Relaxed crystal structures

Ga2S3 (P61), relaxed in r2SCANh:
{"group": "P6_1", "cell": {"a": 6.472, "c": 18.115}, "sites": [["Ga", "6a", 0.006, 0.3316, 0], ["Ga", "6a", 0.018, 0.3637, 0.6635], ["S", "6a", 0.0014, 0.344, 0.8721], ["S", "6a", 0.0156, 0.335, 0.5363], ["S", "6a", 0.0134, 0.6738, 0.711]]}

Ga2TeSe2 (I41md), relaxed in r2SCANh:
{"group": "I4_1md", "cell": {"a": 7.324, "c": 10.811}, "sites": [["Ga", "8b", 0, 0.225, 0], ["Te", "4a", 0, 0, 0.6035], ["Se", "8b", 0, 0.2524, 0.223]]}

InGaSe3 (P61), relaxed in r2SCANh:
{"group": "P6_1", "cell": {"a": 7.052, "c": 18.943}, "sites": [["In", "6a", 0.0018, 0.3307, 0], ["Ga", "6a", 0.0172, 0.3338, 0.6377], ["Se", "6a", 0.0081, 0.7112, 0.0096], ["Se", "6a", 0.0271, 0.6507, 0.3509], ["Se", "6a", 0.0446, 0.3638, 0.1498]]}

BaGa2SiSe6 (P1), relaxed in r2SCANh:
{"group": "P1", "cell": {"a": 6.464, "b": 6.564, "c": 6.718, "alpha": 98.92, "beta": 104.04, "gamma": 98.02}, "sites": [["Ba", "1a", 0, 0, 0], ["Ga", "1a", 0.5366, 0.399, 0.8382], ["Ga", "1a", 0.7964, 0.5398, 0.4294], ["Si", "1a", 0.3797, 0.8292, 0.5711], ["Se", "1a", 0.1211, 0.6076, 0.3068], ["Se", "1a", 0.2477, 0.1342, 0.5931], ["Se", "1a", 0.4361, 0.7421, 0.8914], ["Se", "1a", 0.577, 0.2648, 0.1533], ["Se", "1a", 0.6935, 0.8804, 0.4776], ["Se", "1a", 0.8804, 0.4519, 0.7679]]}

Ga2Te3 (Cc), relaxed in r2SCANh:
{"group": "Cc", "cell": {"a": 7.282, "b": 12.786, "c": 7.245, "beta": 108.59}, "sites": [["Ga", "4a", 0, 0.0859, 0], ["Ga", "4a", 0.0298, 0.2494, 0.5033], ["Te", "4a", 0.1311, 0.4151, 0.3616], ["Te", "4a", 0.1416, 0.2594, 0.8903], ["Te", "4a", 0.1641, 0.0774, 0.3854]]}

Ga2Se3 (Cc), relaxed in r2SCANh:
{"group": "Cc", "cell": {"a": 6.714, "b": 11.805, "c": 6.679, "beta": 108.56}, "sites": [["Ga", "4a", 0, 0.0848, 0], ["Ga", "4a", 0.0321, 0.2516, 0.5035], ["Se", "4a", 0.1345, 0.4149, 0.3637], ["Se", "4a", 0.1455, 0.2558, 0.8896], ["Se", "4a", 0.1611, 0.0785, 0.3846]]}

BaGa2GeSe6 (P1), relaxed in r2SCANh:
{"group": "P1", "cell": {"a": 6.537, "b": 6.595, "c": 6.692, "alpha": 99.27, "beta": 102.43, "gamma": 98.97}, "sites": [["Ba", "1a", 0, 0, 0], ["Ga", "1a", 0.5439, 0.3973, 0.8382], ["Ga", "1a", 0.8057, 0.5367, 0.4231], ["Ge", "1a", 0.3894, 0.8241, 0.5658], ["Se", "1a", 0.1248, 0.5987, 0.2909], ["Se", "1a", 0.255, 0.1372, 0.5965], ["Se", "1a", 0.4452, 0.7369, 0.8977], ["Se", "1a", 0.5827, 0.2621, 0.1518], ["Se", "1a", 0.717, 0.88, 0.4732], ["Se", "1a", 0.8837, 0.4503, 0.7606]]}

Ga2TeS2 (I41md), relaxed in r2SCANh:
{"group": "I4_1md", "cell": {"a": 7.129, "c": 10.225}, "sites": [["Ga", "8b", 0, 0.2219, 0], ["Te", "4a", 0, 0, 0.5925], ["S", "8b", 0, 0.2609, 0.2226]]}

InGaS3 (P61), relaxed in r2SCANh:
{"group": "P6_1", "cell": {"a": 6.766, "c": 18.041}, "sites": [["In", "6a", 0.0026, 0.3315, 0], ["Ga", "6a", 0.0149, 0.3321, 0.6386], ["S", "6a", 0.0011, 0.7056, 0.0111], ["S", "6a", 0.0299, 0.6608, 0.3524], ["S", "6a", 0.0391, 0.3652, 0.1486]]}

BaGa2GeS6 (P1), relaxed in r2SCANh:
{"group": "P1", "cell": {"a": 6.238, "b": 6.277, "c": 6.385, "alpha": 99.54, "beta": 102.43, "gamma": 99.21}, "sites": [["Ba", "1a", 0, 0, 0], ["Ga", "1a", 0.2033, 0.4763, 0.5878], ["Ga", "1a", 0.4656, 0.613, 0.1742], ["Ge", "1a", 0.6186, 0.1892, 0.448], ["S", "1a", 0.1305, 0.5609, 0.254], ["S", "1a", 0.296, 0.1366, 0.539], ["S", "1a", 0.428, 0.7439, 0.8622], ["S", "1a", 0.5663, 0.2771, 0.1225], ["S", "1a", 0.7479, 0.8784, 0.4159], ["S", "1a", 0.8843, 0.414, 0.7157]]}

BaGa2SiS6 (P1), relaxed in r2SCANh:
{"group": "P1", "cell": {"a": 6.159, "b": 6.243, "c": 6.408, "alpha": 99.25, "beta": 104.05, "gamma": 98.07}, "sites": [["Ba", "1a", 0, 0, 0], ["Ga", "1a", 0.5262, 0.3877, 0.8244], ["Ga", "1a", 0.7872, 0.5266, 0.4178], ["Si", "1a", 0.3702, 0.8152, 0.5564], ["S", "1a", 0.1122, 0.5951, 0.3], ["S", "1a", 0.2441, 0.1172, 0.5805], ["S", "1a", 0.4231, 0.7276, 0.8688], ["S", "1a", 0.5663, 0.2587, 0.1384], ["S", "1a", 0.6782, 0.8628, 0.4652], ["S", "1a", 0.8657, 0.439, 0.7519]]}

Ga2Se3 (I41md), relaxed in r2SCANh:
{"group": "I4_1md", "cell": {"a": 7.108, "c": 11.095}, "sites": [["Ga", "8b", 0, 0.2325, 0], ["Se", "4a", 0, 0, 0.6251], ["Se", "8b", 0, 0.2476, 0.2174]]}
